Relaxed structures: amorphous Si0.7Be0.3O1.7 on GaN

The learned potential PET-MAD made the insulator by melting and quenching. DFT then relaxed each cell, the stacks only partly.

A periodic stack with two interfaces, and hydrogen caps where the channel is cut (Be14Ga120H18N120O89Si33), relaxed in r2SCAN:
394
Lattice="9.5674 5.5237 0 -9.5674 5.5237 0 0 0 47.658" pbc="T T T"
Ga -4.791 2.848 0.025
Ga 1.555 2.789 0.034
Ga -6.378 5.564 0.006
Ga -1.61 2.792 0.081
Ga -0.003 5.499 0.08
Ga 4.753 2.794 0.266
N -8.019 4.669 0.53
N 4.797 4.649 0.62
N 7.913 4.601 0.566
N -3.217 7.383 0.643
N 0.044 7.369 0.634
N 3.192 7.373 0.555
N -0.05 1.806 0.668
N -3.218 1.89 0.67
N 3.16 1.879 0.662
N -1.647 4.623 0.703
N -4.782 4.659 0.671
N 1.58 4.593 0.754
Ga 7.971 4.608 2.542
Ga 3.182 7.369 2.544
Ga 1.574 10.137 2.525
Ga -0.008 1.824 2.584
Ga 3.17 1.84 2.625
Ga -3.191 1.851 2.607
Ga -4.779 4.61 2.601
Ga -1.601 4.603 2.62
Ga 1.591 4.599 2.637
Ga 4.789 4.628 2.611
Ga -3.179 7.359 2.616
Ga 0.018 7.365 2.574
N 0 0 3.237
N -4.784 2.762 3.237
N -1.595 2.762 3.237
N 1.595 2.762 3.237
N 4.784 2.762 3.237
N -6.378 5.524 3.237
N -3.189 5.524 3.237
N 0 5.524 3.237
N 3.189 5.524 3.237
N 6.378 5.524 3.237
N -1.595 8.286 3.237
N 1.595 8.286 3.237
Ga 0 0 5.194
Ga -4.784 2.762 5.194
Ga -1.595 2.762 5.194
Ga 1.595 2.762 5.194
Ga 4.784 2.762 5.194
Ga -6.378 5.524 5.194
Ga -3.189 5.524 5.194
Ga 0 5.524 5.194
Ga 3.189 5.524 5.194
Ga 6.378 5.524 5.194
Ga -1.595 8.286 5.194
Ga 1.595 8.286 5.194
N -3.189 1.841 5.835
N 0 1.841 5.835
N 3.189 1.841 5.835
N -7.973 4.603 5.835
N -4.784 4.603 5.835
N -1.595 4.603 5.835
N 1.595 4.603 5.835
N 4.784 4.603 5.835
N 7.973 4.603 5.835
N -3.189 7.365 5.835
N 0 7.365 5.835
N 3.189 7.365 5.835
Ga -3.189 1.841 7.792
Ga 0 1.841 7.792
Ga 3.189 1.841 7.792
Ga -7.973 4.603 7.792
Ga -4.784 4.603 7.792
Ga -1.595 4.603 7.792
Ga 1.595 4.603 7.792
Ga 4.784 4.603 7.792
Ga 7.973 4.603 7.792
Ga -3.189 7.365 7.792
Ga 0 7.365 7.792
Ga 3.189 7.365 7.792
N 0 0 8.432
N -4.784 2.762 8.432
N -1.595 2.762 8.432
N 1.595 2.762 8.432
N 4.784 2.762 8.432
N -6.378 5.524 8.432
N -3.189 5.524 8.432
N 0 5.524 8.432
N 3.189 5.524 8.432
N 6.378 5.524 8.432
N -1.595 8.286 8.432
N 1.595 8.286 8.432
Ga 0 0 10.389
Ga -4.784 2.762 10.389
Ga -1.595 2.762 10.389
Ga 1.595 2.762 10.389
Ga 4.784 2.762 10.389
Ga -6.378 5.524 10.389
Ga -3.189 5.524 10.389
Ga 0 5.524 10.389
Ga 3.189 5.524 10.389
Ga 6.378 5.524 10.389
Ga -1.595 8.286 10.389
Ga 1.595 8.286 10.389
N -3.189 1.841 11.029
N 0 1.841 11.029
N 3.189 1.841 11.029
N -7.973 4.603 11.029
N -4.784 4.603 11.029
N -1.595 4.603 11.029
N 1.595 4.603 11.029
N 4.784 4.603 11.029
N 7.973 4.603 11.029
N -3.189 7.365 11.029
N 0 7.365 11.029
N 3.189 7.365 11.029
H -3.189 1.841 12.049
H 0 1.841 12.049
H 3.189 1.841 12.049
H -7.973 4.603 12.049
H -1.595 4.603 12.049
H 4.784 4.603 12.049
H -3.189 7.365 12.049
H 0 7.365 12.049
H 3.189 7.365 12.049
H -3.189 1.841 16.009
H 0 1.841 16.009
H 3.189 1.841 16.009
H -7.973 4.603 16.009
H -1.595 4.603 16.009
H 4.784 4.603 16.009
H -3.189 7.365 16.009
H 0 7.365 16.009
H 3.189 7.365 16.009
N -3.189 1.841 17.029
N 0 1.841 17.029
N 3.189 1.841 17.029
N -7.973 4.603 17.029
N -4.784 4.603 17.029
N -1.595 4.603 17.029
N 1.595 4.603 17.029
N 4.784 4.603 17.029
N 7.973 4.603 17.029
N -3.189 7.365 17.029
N 0 7.365 17.029
N 3.189 7.365 17.029
Ga 0 0 17.669
Ga -4.784 2.762 17.669
Ga -1.595 2.762 17.669
Ga 1.595 2.762 17.669
Ga 4.784 2.762 17.669
Ga -6.378 5.524 17.669
Ga -3.189 5.524 17.669
Ga 0 5.524 17.669
Ga 3.189 5.524 17.669
Ga 6.378 5.524 17.669
Ga -1.595 8.286 17.669
Ga 1.595 8.286 17.669
N 0 0 19.626
N -4.784 2.762 19.626
N -1.595 2.762 19.626
N 1.595 2.762 19.626
N 4.784 2.762 19.626
N -6.378 5.524 19.626
N -3.189 5.524 19.626
N 0 5.524 19.626
N 3.189 5.524 19.626
N 6.378 5.524 19.626
N -1.595 8.286 19.626
N 1.595 8.286 19.626
Ga -3.189 1.841 20.266
Ga 0 1.841 20.266
Ga 3.189 1.841 20.266
Ga -7.973 4.603 20.266
Ga -4.784 4.603 20.266
Ga -1.595 4.603 20.266
Ga 1.595 4.603 20.266
Ga 4.784 4.603 20.266
Ga 7.973 4.603 20.266
Ga -3.189 7.365 20.266
Ga 0 7.365 20.266
Ga 3.189 7.365 20.266
N -3.189 1.841 22.223
N 0 1.841 22.223
N 3.189 1.841 22.223
N -7.973 4.603 22.223
N -4.784 4.603 22.223
N -1.595 4.603 22.223
N 1.595 4.603 22.223
N 4.784 4.603 22.223
N 7.973 4.603 22.223
N -3.189 7.365 22.223
N 0 7.365 22.223
N 3.189 7.365 22.223
Ga 0 0 22.863
Ga -4.784 2.762 22.863
Ga -1.595 2.762 22.863
Ga 1.595 2.762 22.863
Ga 4.784 2.762 22.863
Ga -6.378 5.524 22.863
Ga -3.189 5.524 22.863
Ga 0 5.524 22.863
Ga 3.189 5.524 22.863
Ga 6.378 5.524 22.863
Ga -1.595 8.286 22.863
Ga 1.595 8.286 22.863
N 0 0 24.82
N -4.784 2.762 24.82
N -1.595 2.762 24.82
N 1.595 2.762 24.82
N 4.784 2.762 24.82
N -6.378 5.524 24.82
N -3.189 5.524 24.82
N 0 5.524 24.82
N 3.189 5.524 24.82
N 6.378 5.524 24.82
N -1.595 8.286 24.82
N 1.595 8.286 24.82
Ga 3.194 1.859 25.449
Ga -4.775 4.587 25.434
Ga -1.59 4.597 25.442
Ga -3.174 7.363 25.423
Ga 1.592 10.112 25.447
Ga -3.188 1.849 25.466
Ga 0.006 1.845 25.47
Ga 1.587 4.599 25.53
Ga 4.791 4.606 25.452
Ga 7.969 4.614 25.468
Ga 0.004 7.367 25.472
Ga 3.178 7.355 25.531
N -3.096 7.337 27.338
N 0.039 1.834 27.418
N -3.183 1.871 27.394
N -4.762 4.552 27.373
N -1.588 4.566 27.358
N 4.84 4.593 27.375
N 7.99 4.647 27.45
N -6.319 7.396 27.387
N 0.01 7.378 27.414
N 1.619 10.097 27.393
N 3.152 7.302 27.545
N 1.561 4.581 27.558
Ga -6.331 5.518 27.856
Ga -3.163 5.489 27.943
Ga -1.574 2.753 28.04
Ga -9.515 5.538 27.995
Ga -4.692 8.28 27.987
Ga -1.561 8.311 28.015
Ga 3.24 5.405 28.15
Ga -0.082 5.541 28.098
Ga 6.37 5.583 28.069
Ga 4.78 8.254 28.111
Ga 1.636 2.712 28.165
Ga 1.558 8.276 28.186
O -6.256 5.545 29.716
O -0.783 5.906 29.75
O -4.088 7.918 29.681
O -1.402 2.779 29.827
O 3.516 4.55 29.794
O -3.38 5.354 29.812
O 1.738 2.121 29.91
O -9.089 5.369 29.936
O 6.112 5.848 29.86
O 4.69 8.092 29.932
O 1.007 8.414 29.961
O -1.59 8.996 29.99
Be -4.801 5.783 30.419
Si -7.646 6.16 30.457
Si -0.03 9.402 30.704
Si -2.014 5.699 30.758
Si 5.475 6.998 30.815
Si -2.994 8.365 30.787
Si 4.238 4.498 31.214
Si -1.655 2.928 31.401
O -2.314 7.104 31.518
O 5.692 3.868 31.649
O -3.021 2.138 31.808
O -1.832 4.502 31.798
O 4.404 6.098 31.785
O -4.835 6.22 31.823
O -7.383 5.76 31.971
O -0.413 2.349 32.236
O -0.191 9.695 32.226
O 3.23 4.111 32.45
Si -5.977 5.895 32.873
Be 3.691 5.484 33.162
Be 2.688 3.055 33.499
Be -0.378 10.511 33.614
O -5.639 4.542 33.682
Si -0.04 2.292 33.822
O -6.332 7.149 33.836
O 0.511 0.768 34.075
O 1.331 3.071 34.205
O 7.909 4.908 34.377
O -1.317 2.811 34.648
O 3.766 5.455 34.588
Be 1.87 1.334 34.841
O 4.838 7.783 34.755
Si -4.825 3.862 34.927
O -3.316 4.439 35.07
Si 4.62 6.38 35.58
Si -1.925 3.911 35.704
Si 7.543 5.148 35.911
O 6.013 5.712 36.007
O -0.875 5.006 36.057
O -5.647 4.213 36.248
O -7.309 6.413 36.221
O 0.791 9.626 36.167
O -1.055 0.746 36.636
Be -7.692 4.989 36.672
Be 0.078 5.894 36.792
O -1.768 9.368 36.839
O 3.718 6.699 36.877
O -0.12 7.299 37.012
O -2.295 2.979 37.109
Be -6.264 7.173 37.15
O 0.35 2.888 37.228
Si -0.238 8.859 37.156
O 1.545 5.294 37.528
Si -0.969 2.028 37.551
O 2.967 3.066 37.557
O -5.129 6.36 37.742
Si -5.388 4.807 37.78
Si 1.577 3.657 37.96
Si 2.81 6.27 38.128
O -7.022 4.611 38.182
Be -3.571 2.668 38.286
O -4.409 3.856 38.564
O 0.202 9.267 38.714
O 2.202 7.563 38.815
O 5.87 6.83 38.913
O -1.062 1.831 39.118
O 3.683 5.442 39.234
Si 1.732 9.075 39.202
O 1.211 3.758 39.523
Si 5.037 5.989 39.987
Si -1.195 1.595 40.699
O 2.151 9.392 40.684
O 5.924 4.934 40.854
O 8.405 5.546 41.016
Si 0.986 3.6 41.087
O 4.514 6.94 41.243
O -2.53 2.362 41.255
O 0.069 2.311 41.379
O -4.842 3.824 41.726
O 0.318 4.962 41.714
O -2.145 8.538 41.659
O 2.388 3.344 41.81
Si 7.272 4.64 41.758
O -3.223 5.987 41.835
Be 3.043 8.99 41.81
Si -4.003 2.449 41.897
O -4.713 8.107 41.975
Si -3.229 7.513 42.282
Be -4.303 5.112 42.356
Si 3.603 3.1 42.799
O 2.6 8.579 43.192
Si 0.196 5.147 43.313
O 7.387 5.061 43.342
O -3.697 2.243 43.509
O 3.92 4.476 43.588
O -0.01 3.598 43.831
O -4.953 5.262 43.811
O -1.051 6.022 43.836
O 3.194 2.002 43.931
O 1.583 5.705 43.944
O -3.119 7.56 43.94
O 0.003 9.081 43.882
Si 1.548 9.141 44.247
Be -1.015 10.098 44.24
O -7.667 5.262 44.36
Si -6.283 6.024 44.434
Si 3.027 5.38 44.574
Si -2.097 6.719 44.848
O 3.801 6.761 44.881
Si 5.236 7.408 44.92
Be -4.395 4.868 45.265
Be -1.808 1.06 45.409
Si 0 3.335 45.402
O 8.74 5.461 45.688
O -3.02 5.575 45.738
O -1.422 2.545 45.834
O -4.444 3.266 45.837
O 6.229 6.347 45.766
O 1.815 8.531 45.753
O 1.219 2.432 45.943
O 2.989 4.684 46.036
O -5.673 5.816 45.976
O -1.464 7.676 45.957
O -0.083 4.782 46.095
Ga 9.483 5.547 47.435
Ga 1.589 8.325 47.5
Ga -3.168 5.554 47.644
Ga 6.343 5.613 47.617
Ga -1.575 8.259 47.645
Ga 3.12 5.488 47.653

A periodic stack with two interfaces, and hydrogen caps where the channel is cut (Be14Ga120H18N120O89Si33), relaxed in r2SCAN:
394
Lattice="9.5674 5.5237 0 -9.5674 5.5237 0 0 0 47.2254" pbc="T T T"
Ga -3.255 5.529 0.01
Ga -6.413 5.57 0
Ga -4.694 2.783 0.071
Ga 6.419 5.531 0.097
Ga 1.68 8.333 0.134
Ga -0.013 11.015 0.084
Ga 0 5.528 0.176
N -0.028 1.88 0.468
N -1.615 4.585 0.54
N 0.012 7.397 0.545
N 3.176 1.874 0.626
N 1.607 4.616 0.55
N 4.783 4.59 0.557
N -4.818 4.632 0.656
N -3.13 7.35 0.657
N 3.261 7.38 0.681
N -7.943 4.62 0.773
N 6.357 7.324 0.803
N -1.585 10.125 0.776
Ga 0.006 1.853 2.515
Ga 4.782 4.597 2.547
Ga 3.185 1.846 2.554
Ga -4.801 4.61 2.596
Ga -1.61 4.594 2.592
Ga 1.615 4.589 2.552
Ga -3.186 7.368 2.584
Ga -0.005 7.386 2.594
Ga 3.209 7.362 2.607
Ga -7.963 4.612 2.65
Ga 6.376 7.357 2.678
Ga -1.592 10.127 2.654
N 0 0 3.237
N -4.784 2.762 3.237
N -1.595 2.762 3.237
N 1.595 2.762 3.237
N 4.784 2.762 3.237
N -6.378 5.524 3.237
N -3.189 5.524 3.237
N 0 5.524 3.237
N 3.189 5.524 3.237
N 6.378 5.524 3.237
N -1.595 8.286 3.237
N 1.595 8.286 3.237
Ga 0 0 5.194
Ga -4.784 2.762 5.194
Ga -1.595 2.762 5.194
Ga 1.595 2.762 5.194
Ga 4.784 2.762 5.194
Ga -6.378 5.524 5.194
Ga -3.189 5.524 5.194
Ga 0 5.524 5.194
Ga 3.189 5.524 5.194
Ga 6.378 5.524 5.194
Ga -1.595 8.286 5.194
Ga 1.595 8.286 5.194
N -3.189 1.841 5.835
N 0 1.841 5.835
N 3.189 1.841 5.835
N -7.973 4.603 5.835
N -4.784 4.603 5.835
N -1.595 4.603 5.835
N 1.595 4.603 5.835
N 4.784 4.603 5.835
N 7.973 4.603 5.835
N -3.189 7.365 5.835
N 0 7.365 5.835
N 3.189 7.365 5.835
Ga -3.189 1.841 7.792
Ga 0 1.841 7.792
Ga 3.189 1.841 7.792
Ga -7.973 4.603 7.792
Ga -4.784 4.603 7.792
Ga -1.595 4.603 7.792
Ga 1.595 4.603 7.792
Ga 4.784 4.603 7.792
Ga 7.973 4.603 7.792
Ga -3.189 7.365 7.792
Ga 0 7.365 7.792
Ga 3.189 7.365 7.792
N 0 0 8.432
N -4.784 2.762 8.432
N -1.595 2.762 8.432
N 1.595 2.762 8.432
N 4.784 2.762 8.432
N -6.378 5.524 8.432
N -3.189 5.524 8.432
N 0 5.524 8.432
N 3.189 5.524 8.432
N 6.378 5.524 8.432
N -1.595 8.286 8.432
N 1.595 8.286 8.432
Ga 0 0 10.389
Ga -4.784 2.762 10.389
Ga -1.595 2.762 10.389
Ga 1.595 2.762 10.389
Ga 4.784 2.762 10.389
Ga -6.378 5.524 10.389
Ga -3.189 5.524 10.389
Ga 0 5.524 10.389
Ga 3.189 5.524 10.389
Ga 6.378 5.524 10.389
Ga -1.595 8.286 10.389
Ga 1.595 8.286 10.389
N -3.189 1.841 11.029
N 0 1.841 11.029
N 3.189 1.841 11.029
N -7.973 4.603 11.029
N -4.784 4.603 11.029
N -1.595 4.603 11.029
N 1.595 4.603 11.029
N 4.784 4.603 11.029
N 7.973 4.603 11.029
N -3.189 7.365 11.029
N 0 7.365 11.029
N 3.189 7.365 11.029
H -3.189 1.841 12.049
H 0 1.841 12.049
H 3.189 1.841 12.049
H -7.973 4.603 12.049
H -1.595 4.603 12.049
H 4.784 4.603 12.049
H -3.189 7.365 12.049
H 0 7.365 12.049
H 3.189 7.365 12.049
H -3.189 1.841 16.009
H 0 1.841 16.009
H 3.189 1.841 16.009
H -7.973 4.603 16.009
H -1.595 4.603 16.009
H 4.784 4.603 16.009
H -3.189 7.365 16.009
H 0 7.365 16.009
H 3.189 7.365 16.009
N -3.189 1.841 17.029
N 0 1.841 17.029
N 3.189 1.841 17.029
N -7.973 4.603 17.029
N -4.784 4.603 17.029
N -1.595 4.603 17.029
N 1.595 4.603 17.029
N 4.784 4.603 17.029
N 7.973 4.603 17.029
N -3.189 7.365 17.029
N 0 7.365 17.029
N 3.189 7.365 17.029
Ga 0 0 17.669
Ga -4.784 2.762 17.669
Ga -1.595 2.762 17.669
Ga 1.595 2.762 17.669
Ga 4.784 2.762 17.669
Ga -6.378 5.524 17.669
Ga -3.189 5.524 17.669
Ga 0 5.524 17.669
Ga 3.189 5.524 17.669
Ga 6.378 5.524 17.669
Ga -1.595 8.286 17.669
Ga 1.595 8.286 17.669
N 0 0 19.626
N -4.784 2.762 19.626
N -1.595 2.762 19.626
N 1.595 2.762 19.626
N 4.784 2.762 19.626
N -6.378 5.524 19.626
N -3.189 5.524 19.626
N 0 5.524 19.626
N 3.189 5.524 19.626
N 6.378 5.524 19.626
N -1.595 8.286 19.626
N 1.595 8.286 19.626
Ga -3.189 1.841 20.266
Ga 0 1.841 20.266
Ga 3.189 1.841 20.266
Ga -7.973 4.603 20.266
Ga -4.784 4.603 20.266
Ga -1.595 4.603 20.266
Ga 1.595 4.603 20.266
Ga 4.784 4.603 20.266
Ga 7.973 4.603 20.266
Ga -3.189 7.365 20.266
Ga 0 7.365 20.266
Ga 3.189 7.365 20.266
N -3.189 1.841 22.223
N 0 1.841 22.223
N 3.189 1.841 22.223
N -7.973 4.603 22.223
N -4.784 4.603 22.223
N -1.595 4.603 22.223
N 1.595 4.603 22.223
N 4.784 4.603 22.223
N 7.973 4.603 22.223
N -3.189 7.365 22.223
N 0 7.365 22.223
N 3.189 7.365 22.223
Ga 0 0 22.863
Ga -4.784 2.762 22.863
Ga -1.595 2.762 22.863
Ga 1.595 2.762 22.863
Ga 4.784 2.762 22.863
Ga -6.378 5.524 22.863
Ga -3.189 5.524 22.863
Ga 0 5.524 22.863
Ga 3.189 5.524 22.863
Ga 6.378 5.524 22.863
Ga -1.595 8.286 22.863
Ga 1.595 8.286 22.863
N 0 0 24.82
N -4.784 2.762 24.82
N -1.595 2.762 24.82
N 1.595 2.762 24.82
N 4.784 2.762 24.82
N -6.378 5.524 24.82
N -3.189 5.524 24.82
N 0 5.524 24.82
N 3.189 5.524 24.82
N 6.378 5.524 24.82
N -1.595 8.286 24.82
N 1.595 8.286 24.82
Ga -1.594 4.601 25.45
Ga 1.598 4.604 25.448
Ga -3.17 7.359 25.429
Ga -1.588 10.123 25.424
Ga -0.008 1.838 25.489
Ga 3.177 1.841 25.461
Ga -3.191 1.857 25.461
Ga -4.792 4.601 25.459
Ga 4.763 4.593 25.464
Ga 0.005 7.394 25.506
Ga 3.181 7.365 25.535
Ga 1.598 10.113 25.461
N -3.128 7.336 27.329
N 3.139 1.862 27.4
N -4.816 4.595 27.384
N -1.591 4.589 27.375
N 1.59 4.612 27.367
N 7.942 4.623 27.363
N 6.356 7.358 27.422
N 1.59 10.092 27.366
N -0.036 1.81 27.465
N 4.749 4.555 27.492
N 3.18 7.325 27.54
N 0 7.456 27.472
Ga 6.349 5.514 27.824
Ga -0.026 5.573 27.941
Ga 1.541 2.783 28.037
Ga -6.407 5.522 28.007
Ga -3.198 5.501 27.958
Ga -4.767 8.168 27.994
Ga -0.001 10.987 28.002
Ga -4.803 2.774 28.144
Ga -1.607 2.771 28.13
Ga 3.143 5.476 28.146
Ga -1.632 8.327 28.105
Ga 1.615 8.32 28.254
O -4.384 7.598 29.649
O 0.224 5.701 29.717
O 1.172 3.138 29.849
O -3.299 5.218 29.806
O -6.731 5.652 29.776
O 0.06 10.42 29.78
O -4.529 2.88 29.926
O -1.886 2.966 29.905
O -1.977 8.833 29.854
O 1.904 8.718 30.049
O 2.838 5.114 30.07
Si -3.227 3.661 30.509
Si 1.188 4.693 30.477
Be -3.831 6.48 30.503
Be -3.427 8.593 30.497
Si -7.97 4.973 30.58
O 5.36 4.388 30.74
Be -1.073 9.746 30.709
Be 1.888 2.177 31.02
Si 3.86 4.273 31.267
O 1.104 0.929 31.364
O 3.184 2.84 31.387
O -3.169 7.293 31.636
Be 2.052 8.405 31.681
O -3.264 3.991 32.048
O 0.956 4.738 32.014
O 1.56 9.824 32.095
O -1.023 10.082 32.205
Be -9.163 5.552 32.46
O 2.521 7.374 32.629
O 3.668 5.018 32.666
Si -3.154 7.41 33.223
Be -2.511 4.201 33.325
Be 1.262 4.28 33.413
O -0.349 0.671 33.642
Si 3.133 6.255 33.561
O -2.314 8.626 33.765
O 0.959 2.912 33.863
O -4.663 7.361 33.876
Si -1.428 10.084 33.872
O -1.67 3.139 33.966
O -2.859 5.819 33.958
Si -0.402 2.199 34.212
O 1.786 5.476 34.416
O 4.301 6.595 34.573
O 7.068 5.509 34.742
Si -4.234 6.18 34.917
O -0.268 9.523 34.914
Be 5.711 6.343 35.021
O -5.261 4.99 35.15
O -0.51 1.741 35.849
O 1.098 7.462 35.88
Si 1.183 5.879 35.951
Si 0.632 8.987 36.135
Be 7.658 6.324 36.173
O 2.013 9.833 36.227
O -0.302 5.29 36.328
O -3.738 6.874 36.263
O 6.272 7.133 36.263
O 1.703 2.924 36.406
Si -5.999 4.486 36.532
O 4.274 3.534 36.718
O -2.7 4.078 36.885
O -5.235 3.156 37.018
O 2.306 5.358 37.002
Si 0.435 2.19 37.121
Si 2.771 3.818 37.242
Si -4.024 8.162 37.205
O -2.713 9.046 37.171
Si -3.674 2.809 37.267
Si -1.253 4.57 37.471
O 8.082 5.771 37.523
O -0.141 9.03 37.564
O -5.765 5.606 37.659
O -0.445 3.258 37.959
Si -1.52 9.788 37.977
O 1.126 1.224 38.222
O -4.316 7.552 38.669
O -3.461 2.43 38.825
O 2.608 3.366 38.788
O -1.55 5.467 38.776
Si -5.099 6.169 39.023
Si 1.998 1.979 39.394
O -1.905 9.659 39.567
O -4.047 5.143 39.672
O 5.217 5.594 39.727
O -6.366 6.571 39.941
Si -2.488 5.407 40.121
Si 5.769 7.122 40.158
Si 6.549 4.91 40.435
O 1.039 2.337 40.611
O 7.056 6.406 40.937
O -2.386 6.756 40.911
O -2.075 4.11 41.062
O 4.884 7.967 41.191
O 6.107 3.775 41.548
O -9.165 5.443 41.598
O -6.463 4.357 41.682
Si 0.612 1.512 41.93
Be -2.262 7.855 41.884
Si -5.556 3.234 42.302
Be -7.619 5.144 42.293
Si -1.208 3.958 42.423
O -0.751 8.057 42.511
O -0.464 2.538 42.565
O -0.341 5.328 42.556
Be -0.186 9.834 42.686
Si 5.186 3.489 42.94
O 1.877 1.278 42.95
O 3.662 3.182 42.968
O 3.25 7.568 43.156
O -3.386 7.658 43.219
O 8.202 4.916 43.422
Si -0.403 6.721 43.391
O 1.283 9.714 43.444
O -4.65 3.929 43.498
Be 2.561 2.452 43.825
O -2.077 3.931 43.799
O 5.66 4.631 43.985
O 0.987 6.698 44.214
Si -3.466 4.092 44.533
Si 2.499 7.131 44.483
Si 7.175 4.767 44.579
O -1.506 6.628 44.614
Si -3.058 7.276 44.79
Si 1.599 9.996 44.965
O 1.98 2.92 45.194
O -3.501 5.571 45.327
O -6.803 5.466 45.442
O 3.282 6.084 45.395
O -4.491 7.747 45.466
O 2.225 8.481 45.516
O -2.245 8.782 45.456
O 7.142 5.929 45.699
O 0.195 10.166 45.727
O -3.484 3.088 45.828
Ga 1.652 2.758 46.914
Ga 3.216 5.563 47.128
Ga -1.751 2.695 47.208
Ga -4.778 8.247 47.163
Ga -1.605 8.393 47.216
